Relaxed point defects in LuHo2Ni2 (C2/m)

Each is one defect in a periodic cell, named by the atoms that it adds and removes. Nearby atoms may have rearranged, and its site needn't be the most stable one. Unless it was free, the lattice is the bulk crystal's, which may come from another functional.

One interstitial H atom (HHo8Lu4Ni8), relaxed in r2SCAN with the lattice free:
21
Lattice="6.5233 -1.8064 0.0347 17.1009 -1.8103 9.264 17.1059 -9.0177 9.2612" pbc="T T T"
Ho 7.518 -1.803 3.315
H 10.614 -1.813 5.14
Ho 16.133 -5.39 5.949
Ho 12.581 -1.814 6.228
Ho 12.675 -5.416 6.259
Ni 14.454 -7.246 7.207
Ni 14.443 -3.593 7.262
Ni 16.982 -7.218 7.941
Ni 16.95 -3.614 8.084
Lu 18.814 -9.026 9.21
Lu 18.817 -5.41 9.221
Lu 21.861 -7.236 9.307
Lu 21.864 -3.603 9.32
Ni 23.748 -9.019 10.567
Ni 23.736 -5.428 10.621
Ni 26.255 -9.028 11.298
Ni 26.259 -5.417 11.322
Ho 28.083 -10.821 12.299
Ho 28.097 -7.223 12.262
Ho 24.657 -7.227 12.612
Ho 33.229 -10.874 15.214
